Relaxed point defects in Ho2InGe2 (P4/mbm)

Each is one defect in a periodic cell, named by the atoms that it adds and removes. Nearby atoms may have rearranged, and its site needn't be the most stable one. Unless it was free, the lattice is the bulk crystal's, which may come from another functional.

One interstitial H atom (Ge8HHo8In4), relaxed in r2SCAN with the lattice free:
21
Lattice="0 0 -8.3434 -7.4383 0.1443 20.8585 -0.1455 7.2144 -20.8584" pbc="T T T"
Ho -2.638 5.944 -16.773
Ge -1.061 4.519 -14.687
Ho -2.524 6.054 -12.601
Ge -1.061 4.519 -10.515
Ge -4.798 6.502 -10.542
Ho -1.293 2.346 -8.43
In -0.023 0.045 -6.324
Ge -4.798 6.501 -6.317
In -3.827 3.75 -6.085
Ho -1.292 2.347 -4.258
Ho -6.33 5.131 -4.258
In -3.827 3.75 -2.431
In -0.023 0.045 -2.191
Ge -2.831 1.011 -2.181
H -4.047 3.884 -0.086
Ho -6.255 5.075 -0.086
Ge -2.831 1.011 2.009
Ge -6.579 2.937 2.011
Ho -5.098 1.421 4.086
Ge -6.579 2.937 6.16
Ho -5.02 1.548 8.257
